Relaxed structures from a DFT study of H2 adsorbed on β-Si3N4(0001) with 6.0 OH and 6.0 NH per nm²

They can include metastable forms and reference structures, such as a clean host or a free molecule. Learned potentials proposed many of the starting structures, and made any amorphous part.

A slab (H38N60O9Si45), relaxed in r2SCAN+rVV10 with the first 60 atoms held:
152
Lattice="13.1581 0 0 -6.5791 11.3953 0 0 0 25" pbc="T T F"
H 10.907 0.976 5
H 6.859 1.361 5
H 1.971 1.461 5
H 4.328 4.775 5
H 0.28 5.159 5
H 8.55 5.26 5
H -2.251 8.573 5
H 6.859 8.957 5
H 1.971 9.058 5
H 4.546 1.866 5.36
H -0.657 2.727 5.36
H 9.268 3.005 5.359
H -2.033 5.664 5.36
H 5.922 6.525 5.36
H 2.689 6.803 5.359
H 4.546 9.463 5.36
H -0.657 10.323 5.36
H -3.89 10.602 5.359
N 8.772 0 6.197
Si 10.487 0.212 6.197
Si 7.731 1.379 6.197
Si 1.52 2.207 6.197
N -0.203 2.392 6.197
N 4.609 2.426 6.197
N 8.752 2.779 6.197
N 2.193 3.798 6.197
Si 3.908 4.011 6.197
Si 1.152 5.177 6.197
Si 8.099 6.006 6.197
N -1.97 6.225 6.197
N 6.376 6.191 6.197
N 2.173 6.577 6.197
N -4.386 7.597 6.197
Si -2.672 7.809 6.197
Si 7.731 8.975 6.197
Si 1.52 9.804 6.197
N -0.203 9.989 6.197
N 4.609 10.023 6.197
N -4.406 10.375 6.197
N 4.386 0 7.649
N 10.985 1.02 7.649
N 1.97 1.372 7.649
N 6.782 1.406 7.649
Si 5.059 1.591 7.649
Si -1.152 2.42 7.649
Si 9.251 3.586 7.649
N -2.193 3.799 7.649
N 4.406 4.818 7.649
N 0.203 5.205 7.649
N 8.549 5.171 7.649
Si -1.52 5.389 7.649
Si 5.427 6.218 7.649
Si 2.672 7.384 7.649
N 4.386 7.597 7.649
N -2.173 8.617 7.649
N 1.97 8.969 7.649
N 6.782 9.003 7.649
Si 5.059 9.188 7.649
Si -1.152 10.017 7.649
Si -3.908 11.183 7.649
N 8.772 0 9.119
Si 10.492 0.198 9.098
Si 7.74 1.391 9.098
Si 1.504 2.209 9.098
N -0.221 2.398 9.099
N 4.614 2.408 9.101
N 8.765 2.791 9.1
N 2.193 3.798 9.119
Si 3.913 3.997 9.099
Si 1.161 5.189 9.098
Si 8.083 6.008 9.098
N -1.966 6.207 9.1
N 6.357 6.196 9.1
N 2.187 6.589 9.1
N -4.386 7.597 9.119
Si -2.666 7.796 9.098
Si 7.74 8.988 9.098
Si 1.505 9.806 9.098
N -0.221 9.994 9.1
N 4.614 10.005 9.1
N -4.393 10.388 9.1
N 10.996 0.995 10.548
N 1.942 1.376 10.55
N 6.8 1.428 10.55
N 0.22 5.227 10.549
N 8.521 5.175 10.549
N -2.163 8.591 10.549
N 1.942 8.973 10.549
N 6.8 9.025 10.55
Si 5.079 1.588 10.565
Si -1.166 2.406 10.562
Si 9.244 3.606 10.562
N 4.416 4.792 10.55
Si -1.5 5.386 10.563
Si 5.414 6.203 10.565
Si 2.665 7.403 10.564
Si 5.079 9.184 10.564
Si -1.165 10.002 10.564
Si -3.914 11.202 10.565
N 4.386 0 10.663
N -2.193 3.8 10.661
N 4.386 7.597 10.664
Si 10.471 0.223 12.016
Si 7.734 1.36 12.015
Si 1.534 2.218 12.016
N -0.169 2.422 11.967
N 4.569 2.444 11.97
N 8.759 2.735 11.968
Si 3.89 4.019 12.018
Si 1.151 5.157 12.017
Si 8.116 6.016 12.016
N -2.011 6.243 11.969
N 6.413 6.216 11.97
N 2.177 6.532 11.97
Si -2.688 7.819 12.016
Si 7.732 8.956 12.017
Si 1.537 9.815 12.016
N -0.167 10.016 11.97
N 4.57 10.042 11.97
N -4.4 10.331 11.971
N 8.774 0 12.139
N 2.192 3.798 12.143
N -4.386 7.597 12.141
H 4.12 1.822 12.643
H 9.527 2.646 12.633
H -0.476 3.131 12.633
H -2.473 5.623 12.634
H 2.945 6.443 12.635
H 6.106 6.926 12.636
H 4.108 9.423 12.635
H -3.632 10.243 12.637
H -0.476 10.726 12.634
H 1.857 0.435 13.241
O 10.923 1.092 13.32
O 6.765 1.317 13.325
O 2.044 1.385 13.322
H 11.842 1.398 13.258
H 6.036 1.955 13.273
H 8.449 4.24 13.257
O 4.342 4.889 13.322
O 0.172 5.116 13.321
H 5.261 5.194 13.259
O 8.643 5.189 13.32
H -0.552 5.759 13.256
H 1.867 8.04 13.258
O -2.236 8.685 13.322
O 6.753 8.913 13.321
H -1.32 8.996 13.259
O 2.063 8.989 13.321
H 6.029 9.557 13.259
H 4.049 0.438 14.736
H 4.764 0.232 14.773

A slab (H38N60O9Si45), relaxed in r2SCAN+rVV10 with the first 60 atoms held:
152
Lattice="13.1581 0 0 -6.5791 11.3953 0 0 0 25" pbc="T T F"
H 10.907 0.976 5
H 6.859 1.361 5
H 1.971 1.461 5
H 4.328 4.775 5
H 0.28 5.159 5
H 8.55 5.26 5
H -2.251 8.573 5
H 6.859 8.957 5
H 1.971 9.058 5
H 4.546 1.866 5.36
H -0.657 2.727 5.36
H 9.268 3.005 5.359
H -2.033 5.664 5.36
H 5.922 6.525 5.36
H 2.689 6.803 5.359
H 4.546 9.463 5.36
H -0.657 10.323 5.36
H -3.89 10.602 5.359
N 8.772 0 6.197
Si 10.487 0.212 6.197
Si 7.731 1.379 6.197
Si 1.52 2.207 6.197
N -0.203 2.392 6.197
N 4.609 2.426 6.197
N 8.752 2.779 6.197
N 2.193 3.798 6.197
Si 3.908 4.011 6.197
Si 1.152 5.177 6.197
Si 8.099 6.006 6.197
N -1.97 6.225 6.197
N 6.376 6.191 6.197
N 2.173 6.577 6.197
N -4.386 7.597 6.197
Si -2.672 7.809 6.197
Si 7.731 8.975 6.197
Si 1.52 9.804 6.197
N -0.203 9.989 6.197
N 4.609 10.023 6.197
N -4.406 10.375 6.197
N 4.386 0 7.649
N 10.985 1.02 7.649
N 1.97 1.372 7.649
N 6.782 1.406 7.649
Si 5.059 1.591 7.649
Si -1.152 2.42 7.649
Si 9.251 3.586 7.649
N -2.193 3.799 7.649
N 4.406 4.818 7.649
N 0.203 5.205 7.649
N 8.549 5.171 7.649
Si -1.52 5.389 7.649
Si 5.427 6.218 7.649
Si 2.672 7.384 7.649
N 4.386 7.597 7.649
N -2.173 8.617 7.649
N 1.97 8.969 7.649
N 6.782 9.003 7.649
Si 5.059 9.188 7.649
Si -1.152 10.017 7.649
Si -3.908 11.183 7.649
N 8.772 0 9.119
Si 10.492 0.199 9.098
Si 7.74 1.391 9.098
Si 1.504 2.209 9.098
N -0.221 2.397 9.1
N 4.613 2.408 9.1
N 8.766 2.791 9.1
N 2.193 3.799 9.119
Si 3.913 3.997 9.098
Si 1.161 5.189 9.098
Si 8.084 6.008 9.098
N -1.966 6.207 9.1
N 6.358 6.196 9.1
N 2.187 6.59 9.1
N -4.386 7.597 9.119
Si -2.666 7.795 9.098
Si 7.74 8.987 9.098
Si 1.505 9.806 9.098
N -0.221 9.995 9.1
N 4.614 10.006 9.1
N -4.393 10.388 9.1
N 10.994 0.996 10.548
N 1.943 1.376 10.549
N 6.799 1.428 10.549
N 4.416 4.793 10.549
N 0.22 5.227 10.549
N 8.522 5.174 10.549
N -2.163 8.592 10.549
N 1.943 8.973 10.549
N 6.799 9.024 10.549
Si 5.078 1.588 10.564
Si -1.165 2.405 10.564
Si 9.244 3.604 10.564
Si -1.5 5.386 10.564
Si 5.415 6.204 10.564
Si 2.665 7.403 10.565
Si 5.079 9.185 10.565
Si -1.165 10.002 10.564
Si -3.915 11.201 10.564
N 4.385 0 10.664
N -2.193 3.799 10.664
N 4.386 7.597 10.664
Si 10.469 0.223 12.015
Si 7.73 1.359 12.016
Si 1.537 2.217 12.016
N -0.167 2.417 11.97
N 4.568 2.446 11.97
N 8.756 2.734 11.97
Si 3.89 4.021 12.016
Si 1.151 5.157 12.016
Si 8.117 6.016 12.016
N -2.01 6.244 11.97
N 6.413 6.216 11.97
N 2.177 6.532 11.97
Si -2.689 7.82 12.016
Si 7.731 8.955 12.016
Si 1.537 9.814 12.016
N -0.167 10.015 11.969
N 4.57 10.045 11.968
N -4.403 10.331 11.97
N 8.771 0 12.142
N 2.193 3.799 12.141
N -4.386 7.596 12.139
H 4.106 1.826 12.635
H 9.524 2.644 12.634
H -0.474 3.126 12.636
H -2.472 5.624 12.635
H 2.944 6.444 12.636
H 6.106 6.926 12.635
H 4.124 9.426 12.644
H -3.635 10.241 12.635
H -0.473 10.725 12.634
H 1.869 0.442 13.257
O 10.917 1.093 13.321
O 6.751 1.317 13.321
O 2.064 1.391 13.321
H 11.838 1.393 13.265
H 6.027 1.96 13.257
H 8.448 4.241 13.257
O 4.343 4.89 13.321
O 0.172 5.115 13.321
H 5.262 5.196 13.256
O 8.643 5.189 13.32
H -0.551 5.758 13.257
H 1.867 8.04 13.261
O -2.237 8.689 13.32
O 6.758 8.906 13.325
H -1.318 8.995 13.256
O 2.059 8.989 13.323
H 6.04 9.556 13.289
H 4.292 10.028 15.189
H 4.842 9.568 15.388

A slab (H38N60O9Si45), relaxed in r2SCAN+rVV10 with the first 60 atoms held:
152
Lattice="13.1581 0 0 -6.5791 11.3953 0 0 0 25" pbc="T T F"
H 10.907 0.976 5
H 6.859 1.361 5
H 1.971 1.461 5
H 4.328 4.775 5
H 0.28 5.159 5
H 8.55 5.26 5
H -2.251 8.573 5
H 6.859 8.957 5
H 1.971 9.058 5
H 4.546 1.866 5.36
H -0.657 2.727 5.36
H 9.268 3.005 5.359
H -2.033 5.664 5.36
H 5.922 6.525 5.36
H 2.689 6.803 5.359
H 4.546 9.463 5.36
H -0.657 10.323 5.36
H -3.89 10.602 5.359
N 8.772 0 6.197
Si 10.487 0.212 6.197
Si 7.731 1.379 6.197
Si 1.52 2.207 6.197
N -0.203 2.392 6.197
N 4.609 2.426 6.197
N 8.752 2.779 6.197
N 2.193 3.798 6.197
Si 3.908 4.011 6.197
Si 1.152 5.177 6.197
Si 8.099 6.006 6.197
N -1.97 6.225 6.197
N 6.376 6.191 6.197
N 2.173 6.577 6.197
N -4.386 7.597 6.197
Si -2.672 7.809 6.197
Si 7.731 8.975 6.197
Si 1.52 9.804 6.197
N -0.203 9.989 6.197
N 4.609 10.023 6.197
N -4.406 10.375 6.197
N 4.386 0 7.649
N 10.985 1.02 7.649
N 1.97 1.372 7.649
N 6.782 1.406 7.649
Si 5.059 1.591 7.649
Si -1.152 2.42 7.649
Si 9.251 3.586 7.649
N -2.193 3.799 7.649
N 4.406 4.818 7.649
N 0.203 5.205 7.649
N 8.549 5.171 7.649
Si -1.52 5.389 7.649
Si 5.427 6.218 7.649
Si 2.672 7.384 7.649
N 4.386 7.597 7.649
N -2.173 8.617 7.649
N 1.97 8.969 7.649
N 6.782 9.003 7.649
Si 5.059 9.188 7.649
Si -1.152 10.017 7.649
Si -3.908 11.183 7.649
N 8.772 0 9.12
Si 10.492 0.199 9.098
Si 7.74 1.391 9.098
Si 1.505 2.209 9.098
N -0.221 2.398 9.1
N 4.613 2.408 9.1
N 8.766 2.791 9.1
N 2.193 3.798 9.119
Si 3.913 3.996 9.098
Si 1.161 5.189 9.098
Si 8.084 6.008 9.098
N -1.966 6.207 9.1
N 6.358 6.195 9.1
N 2.187 6.589 9.1
N -4.386 7.597 9.119
Si -2.666 7.796 9.098
Si 7.74 8.988 9.098
Si 1.504 9.806 9.098
N -0.221 9.993 9.101
N 4.613 10.005 9.1
N -4.393 10.388 9.1
N 10.995 0.995 10.549
N 1.943 1.376 10.549
N 6.799 1.428 10.549
N 4.416 4.793 10.549
N 0.22 5.227 10.549
N 8.522 5.174 10.549
N -2.165 8.593 10.549
N 1.945 8.972 10.547
N 6.798 9.025 10.548
Si 5.079 1.587 10.565
Si -1.165 2.406 10.564
Si 9.244 3.604 10.564
Si -1.5 5.387 10.565
Si 5.415 6.203 10.564
Si 2.666 7.402 10.563
Si 5.078 9.185 10.564
Si -1.164 10.001 10.566
Si -3.914 11.201 10.564
N 4.386 -0.001 10.665
N -2.193 3.8 10.665
N 4.387 7.596 10.664
Si 10.47 0.223 12.016
Si 7.729 1.357 12.017
Si 1.538 2.217 12.016
N -0.166 2.419 11.97
N 4.569 2.445 11.97
N 8.756 2.732 11.969
Si 3.891 4.02 12.016
Si 1.152 5.157 12.016
Si 8.116 6.015 12.016
N -2.008 6.247 11.971
N 6.412 6.215 11.97
N 2.179 6.532 11.97
Si -2.69 7.821 12.016
Si 7.73 8.955 12.015
Si 1.539 9.813 12.014
N -0.164 10.011 11.968
N 4.569 10.043 11.97
N -4.404 10.331 11.97
N 8.773 -0.001 12.143
N 2.193 3.798 12.141
N 8.771 7.596 12.138
H 4.109 1.824 12.636
H 9.523 2.643 12.635
H -0.472 3.128 12.635
H -2.47 5.627 12.636
H 2.95 6.436 12.631
H 6.107 6.926 12.635
H 4.105 9.423 12.634
H -3.636 10.241 12.635
H -0.48 10.7 12.649
H 1.883 8.032 13.239
H 1.867 0.442 13.256
O 10.923 1.092 13.321
O 6.753 1.316 13.323
O 2.063 1.39 13.321
H 11.842 1.398 13.256
H 6.029 1.959 13.261
H 8.448 4.24 13.257
O 4.343 4.89 13.32
O 0.173 5.115 13.321
H 5.262 5.195 13.256
O 8.644 5.189 13.32
H -0.55 5.759 13.257
O -2.257 8.689 13.328
O 6.75 8.911 13.32
H -1.331 8.972 13.321
O 2.07 8.982 13.315
H 6.027 9.555 13.257
H 0.179 9.717 15.189
H -0.502 9.763 15.485

A slab (H38N60O9Si45), relaxed in r2SCAN+rVV10 with the first 60 atoms held:
152
Lattice="13.1581 0 0 -6.5791 11.3953 0 0 0 25" pbc="T T F"
H 10.907 0.976 5
H 6.859 1.361 5
H 1.971 1.461 5
H 4.328 4.775 5
H 0.28 5.159 5
H 8.55 5.26 5
H -2.251 8.573 5
H 6.859 8.957 5
H 1.971 9.058 5
H 4.546 1.866 5.36
H -0.657 2.727 5.36
H 9.268 3.005 5.359
H -2.033 5.664 5.36
H 5.922 6.525 5.36
H 2.689 6.803 5.359
H 4.546 9.463 5.36
H -0.657 10.323 5.36
H -3.89 10.602 5.359
N 8.772 0 6.197
Si 10.487 0.212 6.197
Si 7.731 1.379 6.197
Si 1.52 2.207 6.197
N -0.203 2.392 6.197
N 4.609 2.426 6.197
N 8.752 2.779 6.197
N 2.193 3.798 6.197
Si 3.908 4.011 6.197
Si 1.152 5.177 6.197
Si 8.099 6.006 6.197
N -1.97 6.225 6.197
N 6.376 6.191 6.197
N 2.173 6.577 6.197
N -4.386 7.597 6.197
Si -2.672 7.809 6.197
Si 7.731 8.975 6.197
Si 1.52 9.804 6.197
N -0.203 9.989 6.197
N 4.609 10.023 6.197
N -4.406 10.375 6.197
N 4.386 0 7.649
N 10.985 1.02 7.649
N 1.97 1.372 7.649
N 6.782 1.406 7.649
Si 5.059 1.591 7.649
Si -1.152 2.42 7.649
Si 9.251 3.586 7.649
N -2.193 3.799 7.649
N 4.406 4.818 7.649
N 0.203 5.205 7.649
N 8.549 5.171 7.649
Si -1.52 5.389 7.649
Si 5.427 6.218 7.649
Si 2.672 7.384 7.649
N 4.386 7.597 7.649
N -2.173 8.617 7.649
N 1.97 8.969 7.649
N 6.782 9.003 7.649
Si 5.059 9.188 7.649
Si -1.152 10.017 7.649
Si -3.908 11.183 7.649
N 8.772 0 9.12
Si 10.492 0.199 9.098
Si 7.74 1.391 9.098
Si 1.504 2.209 9.098
N -0.221 2.397 9.1
N 4.614 2.408 9.1
N 8.766 2.792 9.1
N 2.193 3.798 9.119
Si 3.913 3.996 9.098
Si 1.161 5.189 9.098
Si 8.084 6.008 9.098
N -1.966 6.207 9.1
N 6.358 6.195 9.1
N 2.186 6.589 9.1
N -4.386 7.597 9.119
Si -2.666 7.795 9.098
Si 7.74 8.988 9.098
Si 1.504 9.806 9.098
N -0.221 9.995 9.1
N 4.613 10.005 9.099
N -4.393 10.388 9.1
N 10.996 0.994 10.55
N 1.942 1.376 10.55
N 4.416 4.793 10.549
N 0.22 5.227 10.549
N 8.521 5.175 10.55
N -2.163 8.591 10.549
N 1.942 8.973 10.549
N 6.799 9.025 10.548
N 6.8 1.429 10.55
Si 5.079 1.588 10.565
Si -1.165 2.405 10.565
Si 9.244 3.605 10.565
Si -1.501 5.386 10.564
Si 5.413 6.203 10.563
Si 2.664 7.403 10.563
Si 5.078 9.183 10.562
Si -1.165 10.002 10.564
Si -3.914 11.202 10.564
N 4.386 0 10.664
N -2.193 3.799 10.663
N 4.385 7.596 10.661
Si 10.47 0.219 12.016
Si 7.732 1.359 12.018
Si 1.536 2.218 12.017
N -0.168 2.419 11.971
N 4.568 2.446 11.97
N 8.757 2.735 11.971
Si 3.89 4.021 12.016
Si 1.152 5.158 12.016
Si 8.113 6.018 12.015
N -2.012 6.243 11.97
N 6.41 6.218 11.968
N 2.178 6.532 11.969
Si -2.69 7.819 12.016
Si 7.73 8.957 12.016
Si 1.537 9.814 12.017
N -0.167 10.015 11.97
N 4.566 10.038 11.967
N -4.403 10.332 11.97
N 8.773 0 12.143
N 2.193 3.799 12.141
N -4.387 7.598 12.14
H 4.107 1.825 12.636
H 9.521 2.656 12.642
H -0.475 3.129 12.637
H -2.472 5.621 12.634
H 2.946 6.443 12.634
H 6.104 6.928 12.633
H 4.105 9.418 12.632
H -3.635 10.241 12.635
H -0.473 10.725 12.635
H 11.852 1.392 13.239
H 1.867 0.443 13.258
O 10.936 1.079 13.321
O 6.753 1.317 13.322
O 2.063 1.391 13.321
H 6.029 1.96 13.259
H 8.448 4.248 13.27
O 4.343 4.891 13.32
O 0.175 5.116 13.322
H 5.261 5.196 13.257
O 8.636 5.198 13.325
H -0.552 5.755 13.259
H 1.868 8.038 13.257
O -2.237 8.688 13.321
O 6.75 8.914 13.32
H -1.318 8.993 13.258
O 2.063 8.987 13.321
H 6.026 9.556 13.257
H 10.767 3.29 14.775
H 10.59 4.013 14.798
